Relaxed structures: CsCuC2

In CsCuC2, every Cu atom was replaced by Ag or Au. Each began in the structure of CsCuC2, and the atoms and the lattice relaxed within its symmetry.

CsCuC2 (P42/mmc), relaxed in r2SCAN (VASP):
{"group": "P4_2/mmc", "cell": {"a": 4.915, "c": 9.285}, "sites": [["C", "4k", 0.127, 0.5, 0.5], ["Cs", "2e", 0, 0, 0.25], ["Cu", "2b", 0.5, 0.5, 0]]}

CsCuC2 (P42/mmc), relaxed in PBEsol (GPAW):
{"group": "P4_2/mmc", "cell": {"a": 4.917, "c": 9.053}, "sites": [["C", "4k", 0.1276, 0.5, 0.5], ["Cs", "2e", 0, 0, 0.25], ["Cu", "2b", 0.5, 0.5, 0]]}

CsCuC2 (P42/mmc), relaxed in r2SCAN+D3(BJ) (GPAW):
{"group": "P4_2/mmc", "cell": {"a": 4.913, "c": 9.129}, "sites": [["C", "4k", 0.1269, 0.5, 0.5], ["Cs", "2e", 0, 0, 0.25], ["Cu", "2b", 0.5, 0.5, 0]]}

CsCuC2 (P42/mmc), relaxed in B1WC (VASP):
{"group": "P4_2/mmc", "cell": {"a": 4.914, "c": 9.111}, "sites": [["C", "4k", 0.1266, 0.5, 0.5], ["Cs", "2e", 0, 0, 0.25], ["Cu", "2b", 0.5, 0.5, 0]]}

CsCuC2 (P42/mmc), relaxed in BLYP+D3(BJ) (SIESTA):
{"group": "P4_2/mmc", "cell": {"a": 4.979, "c": 8.944}, "sites": [["C", "4k", 0.1287, 0.5, 0.5], ["Cs", "2e", 0, 0, 0.25], ["Cu", "2b", 0.5, 0.5, 0]]}

CsAgC2 (P42/mmc), relaxed in r2SCAN (VASP):
{"group": "P4_2/mmc", "cell": {"a": 5.273, "c": 8.708}, "sites": [["Ag", "2b", 0.5, 0.5, 0], ["C", "4k", 0.1178, 0.5, 0.5], ["Cs", "2e", 0, 0, 0.25]]}

CsAgC2 (P42/mmc), relaxed in PBEsol (GPAW):
{"group": "P4_2/mmc", "cell": {"a": 5.238, "c": 8.589}, "sites": [["Ag", "2b", 0.5, 0.5, 0], ["C", "4k", 0.1192, 0.5, 0.5], ["Cs", "2e", 0, 0, 0.25]]}

CsAgC2 (P42/mmc), relaxed in TM (VASP):
{"group": "P4_2/mmc", "cell": {"a": 5.279, "c": 8.24}, "sites": [["Ag", "2b", 0.5, 0.5, 0], ["C", "4k", 0.1181, 0.5, 0.5], ["Cs", "2e", 0, 0, 0.25]]}

CsAgC2 (P42/mmc), relaxed in r2SCAN+D3(BJ) (GPAW):
{"group": "P4_2/mmc", "cell": {"a": 5.262, "c": 8.481}, "sites": [["Ag", "2b", 0.5, 0.5, 0], ["C", "4k", 0.1179, 0.5, 0.5], ["Cs", "2e", 0, 0, 0.25]]}

CsAuC2 (P42/mmc), relaxed in PBEsol (GPAW):
{"group": "P4_2/mmc", "cell": {"a": 5.198, "c": 8.689}, "sites": [["Au", "2b", 0.5, 0.5, 0], ["C", "4k", 0.1199, 0.5, 0.5], ["Cs", "2e", 0, 0, 0.25]]}

CsAuC2 (P42/mmc), relaxed in TM (VASP):
{"group": "P4_2/mmc", "cell": {"a": 5.188, "c": 8.424}, "sites": [["Au", "2b", 0.5, 0.5, 0], ["C", "4k", 0.1201, 0.5, 0.5], ["Cs", "2e", 0, 0, 0.25]]}

CsAuC2 (P42/mmc), relaxed in r2SCAN+D3(BJ) (GPAW):
{"group": "P4_2/mmc", "cell": {"a": 5.205, "c": 8.595}, "sites": [["Au", "2b", 0.5, 0.5, 0], ["C", "4k", 0.1189, 0.5, 0.5], ["Cs", "2e", 0, 0, 0.25]]}

CsAuC2 (P42/mmc), relaxed in B1WC (VASP):
{"group": "P4_2/mmc", "cell": {"a": 5.166, "c": 8.804}, "sites": [["Au", "2b", 0.5, 0.5, 0], ["C", "4k", 0.1198, 0.5, 0.5], ["Cs", "2e", 0, 0, 0.25]]}

CsAuC2 (P42/mmc), relaxed in HSE06 (VASP):
{"group": "P4_2/mmc", "cell": {"a": 5.198, "c": 9.151}, "sites": [["Au", "2b", 0.5, 0.5, 0], ["C", "4k", 0.1189, 0.5, 0.5], ["Cs", "2e", 0, 0, 0.25]]}

CsAuC2 (P42/mmc), relaxed in BLYP+D3(BJ) (SIESTA):
{"group": "P4_2/mmc", "cell": {"a": 5.268, "c": 8.409}, "sites": [["Au", "2b", 0.5, 0.5, 0], ["C", "4k", 0.1209, 0.5, 0.5], ["Cs", "2e", 0, 0, 0.25]]}
